Relaxed surfaces of Tm2Si2O7 (C2/m)

Miller indices refer to the conventional cell with roughly a = 6.8 Å, b = 8.9 Å, c = 4.7 Å, beta = 101.8°. A slab's termination, or an adsorbate's site, needn't be the most stable one. Unless it was free, the lattice is the bulk crystal's, which may come from another functional.

A (110) slab (14 O, 4 Si and 4 Tm atoms), relaxed in r2SCAN:
22
Lattice="4.7177 0 0 0.7057 5.5224 0 0 0 24.7127" pbc="T T F"
O 2.268 1.85 7.591
O 4.488 5.046 7.854
Tm 0.747 3.19 8.205
Si 3.106 0.826 8.519
O 4.249 1.798 9.247
O 2.144 0.314 9.77
O 1.457 3.561 10.159
Si 2.346 4.741 10.867
Tm 4.78 2.15 11.353
O 3.597 4.048 11.634
O 0.715 0.1 11.883
O 3.297 1.453 12.83
O 1.121 3.027 13.078
Tm 4.656 4.925 13.36
Si 2.372 2.334 13.846
O 3.261 3.514 14.554
O 1.868 1.239 14.942
O 5.186 5.277 15.466
Si 0.906 0.727 16.194
Tm 3.971 3.885 16.508
O 4.947 2.029 16.859
O 2.45 5.226 17.121

A (110) slab with OH added as an adsorbate (1 H, 29 O, 8 Si and 8 Tm atoms, net moment 1 μB), relaxed in r2SCAN with the first 28 atoms held:
46
Lattice="-4.012 5.5224 0 -5.4235 -5.5224 0 0 0 24.7127" pbc="T T F"
O -7.168 1.85 6.341
O -2.45 1.85 6.341
O -5.653 -0.476 6.604
O -0.935 -0.476 6.604
Tm -4.677 -2.332 6.955
Tm -3.971 3.19 6.955
Si -6.329 0.826 7.269
Si -1.611 0.826 7.269
O -5.892 -3.725 7.997
O -5.186 1.798 7.997
O -7.291 0.314 8.52
O -2.574 0.314 8.52
O -3.967 -1.962 8.909
O -3.261 3.561 8.909
Si -7.796 -0.781 9.617
Si -3.078 -0.781 9.617
Tm -5.361 -3.372 10.103
Tm -4.656 2.15 10.103
O -6.545 -1.474 10.384
O -1.827 -1.474 10.384
O -8.721 0.1 10.633
O -4.003 0.1 10.633
O -6.138 1.453 11.58
O -1.42 1.453 11.58
O -4.302 -2.495 11.828
O -3.597 3.027 11.828
Tm -5.485 -0.598 12.11
Tm -0.768 -0.598 12.11
Si -7.08 2.32 12.589
Si -2.32 2.375 12.589
O -6.807 -2.002 13.294
O -2.21 -2 13.277
O -7.62 1.225 13.681
O -2.844 1.336 13.717
O -4.835 -0.255 14.235
O -4.209 5.089 14.225
Si -8.489 0.528 14.911
Si -3.817 0.853 14.955
Tm -5.99 -1.73 15.271
Tm -1.691 -1.671 15.28
O -5.356 -3.817 15.642
O -4.62 2.078 15.6
O -7.519 -0.371 15.823
O -2.805 0.071 15.957
O -3.842 -2.135 16.11
H -3.866 -2.688 16.904

A (110) slab with OH added as an adsorbate (1 H, 29 O, 8 Si and 8 Tm atoms, net moment 1 μB), relaxed in r2SCAN with the first 28 atoms held:
46
Lattice="-4.012 5.5224 0 -5.4235 -5.5224 0 0 0 24.7127" pbc="T T F"
O -7.168 1.85 6.341
O -2.45 1.85 6.341
O -5.653 -0.476 6.604
O -0.935 -0.476 6.604
Tm -4.677 -2.332 6.955
Tm -3.971 3.19 6.955
Si -6.329 0.826 7.269
Si -1.611 0.826 7.269
O -5.892 -3.725 7.997
O -5.186 1.798 7.997
O -7.291 0.314 8.52
O -2.574 0.314 8.52
O -3.967 -1.962 8.909
O -3.261 3.561 8.909
Si -7.796 -0.781 9.617
Si -3.078 -0.781 9.617
Tm -5.361 -3.372 10.103
Tm -4.656 2.15 10.103
O -6.545 -1.474 10.384
O -1.827 -1.474 10.384
O -8.721 0.1 10.633
O -4.003 0.1 10.633
O -6.138 1.453 11.58
O -1.42 1.453 11.58
O -4.302 -2.495 11.828
O -3.597 3.027 11.828
Tm -5.485 -0.598 12.11
Tm -0.768 -0.598 12.11
Si -2.339 2.341 12.591
Si -7.043 2.368 12.6
O -6.867 -2.014 13.314
O -2.146 -1.977 13.301
O -2.834 1.241 13.698
O -7.561 1.313 13.734
O -4.972 -0.22 14.197
O -4.199 5.263 14.189
Si -8.514 0.719 14.943
Si -3.833 0.746 14.91
Tm -6.146 -1.638 15.266
Tm -5.389 3.9 15.334
O -4.443 2.031 15.631
O -5.266 -3.562 15.664
O -3.101 -0.391 15.829
O -7.635 -0.286 15.855
H -0.885 0.689 16.822
O -1.136 -0.23 17.051

A (110) slab (28 O, 8 Si and 8 Tm atoms), relaxed in r2SCAN with the first 28 atoms held:
44
Lattice="-4.012 5.5224 0 -5.4235 -5.5224 0 0 0 24.7127" pbc="T T F"
O -7.168 1.85 6.341
O -2.45 1.85 6.341
O -5.653 -0.476 6.604
O -0.935 -0.476 6.604
Tm -4.677 -2.332 6.955
Tm -3.971 3.19 6.955
Si -6.329 0.826 7.269
Si -1.611 0.826 7.269
O -5.892 -3.725 7.997
O -5.186 1.798 7.997
O -7.291 0.314 8.52
O -2.574 0.314 8.52
O -3.967 -1.962 8.909
O -3.261 3.561 8.909
Si -7.796 -0.781 9.617
Si -3.078 -0.781 9.617
Tm -5.361 -3.372 10.103
Tm -4.656 2.15 10.103
O -6.545 -1.474 10.384
O -1.827 -1.474 10.384
O -8.721 0.1 10.633
O -4.003 0.1 10.633
O -6.138 1.453 11.58
O -1.42 1.453 11.58
O -4.302 -2.495 11.828
O -3.597 3.027 11.828
Tm -5.485 -0.598 12.11
Tm -0.768 -0.598 12.11
Si -7.064 2.333 12.596
Si -2.346 2.333 12.596
O -6.878 -2.01 13.304
O -2.161 -2.01 13.304
O -7.566 1.238 13.693
O -2.848 1.239 13.694
O -4.951 -0.248 14.214
O -4.245 5.273 14.215
Si -8.528 0.724 14.944
Si -3.811 0.724 14.945
Tm -6.167 -1.64 15.257
Tm -5.463 3.881 15.257
O -5.196 -3.499 15.608
O -4.491 2.024 15.61
O -7.686 -0.299 15.87
O -2.97 -0.298 15.87

A (110) slab with OH added as an adsorbate (1 H, 29 O, 8 Si and 8 Tm atoms, net moment 1 μB), relaxed in HSE06+D4 with the first 28 atoms held:
46
Lattice="-4.012 5.5224 0 -5.4235 -5.5224 0 0 0 24.7127" pbc="T T F"
O -7.168 1.85 6.341
O -2.45 1.85 6.341
O -5.653 -0.476 6.604
O -0.935 -0.476 6.604
Tm -4.677 -2.332 6.955
Tm -3.971 3.19 6.955
Si -6.329 0.826 7.269
Si -1.611 0.826 7.269
O -5.892 -3.725 7.997
O -5.186 1.798 7.997
O -7.291 0.314 8.52
O -2.574 0.314 8.52
O -3.967 -1.962 8.909
O -3.261 3.561 8.909
Si -7.796 -0.781 9.617
Si -3.078 -0.781 9.617
Tm -5.361 -3.372 10.103
Tm -4.656 2.15 10.103
O -6.545 -1.474 10.384
O -1.827 -1.474 10.384
O -8.721 0.1 10.633
O -4.003 0.1 10.633
O -6.138 1.453 11.58
O -1.42 1.453 11.58
O -4.302 -2.495 11.828
O -3.597 3.027 11.828
Tm -5.485 -0.598 12.11
Tm -0.768 -0.598 12.11
Si -7.077 2.323 12.575
Si -2.323 2.372 12.584
O -6.809 -2.005 13.294
O -2.216 -2.004 13.273
O -7.624 1.212 13.649
O -2.845 1.33 13.696
O -4.835 -0.257 14.223
O -4.206 5.072 14.219
Si -8.473 0.501 14.863
Si -3.79 0.843 14.956
Tm -5.985 -1.703 15.253
Tm -1.717 -1.685 15.281
O -5.363 -3.832 15.591
O -4.605 2.075 15.579
O -7.508 -0.357 15.806
O -2.804 0.036 15.924
O -3.893 -2.359 16.112
H -3.895 -2.902 16.907

A (110) slab (28 O, 8 Si and 8 Tm atoms), relaxed in HSE06+D4 with the first 28 atoms held:
44
Lattice="-4.012 5.5224 0 -5.4235 -5.5224 0 0 0 24.7127" pbc="T T F"
O -7.168 1.85 6.341
O -2.45 1.85 6.341
O -5.653 -0.476 6.604
O -0.935 -0.476 6.604
Tm -4.677 -2.332 6.955
Tm -3.971 3.19 6.955
Si -6.329 0.826 7.269
Si -1.611 0.826 7.269
O -5.892 -3.725 7.997
O -5.186 1.798 7.997
O -7.291 0.314 8.52
O -2.574 0.314 8.52
O -3.967 -1.962 8.909
O -3.261 3.561 8.909
Si -7.796 -0.781 9.617
Si -3.078 -0.781 9.617
Tm -5.361 -3.372 10.103
Tm -4.656 2.15 10.103
O -6.545 -1.474 10.384
O -1.827 -1.474 10.384
O -8.721 0.1 10.633
O -4.003 0.1 10.633
O -6.138 1.453 11.58
O -1.42 1.453 11.58
O -4.302 -2.495 11.828
O -3.597 3.027 11.828
Tm -5.485 -0.598 12.11
Tm -0.768 -0.598 12.11
Si -7.063 2.336 12.589
Si -2.345 2.336 12.589
O -6.88 -2.008 13.296
O -2.163 -2.008 13.296
O -7.568 1.243 13.682
O -2.85 1.243 13.682
O -4.952 -0.247 14.207
O -4.246 5.276 14.207
Si -8.53 0.73 14.929
Si -3.812 0.73 14.929
Tm -6.172 -1.639 15.243
Tm -5.466 3.884 15.243
O -5.195 -3.492 15.59
O -4.489 2.03 15.59
O -7.688 -0.293 15.851
O -2.97 -0.293 15.851
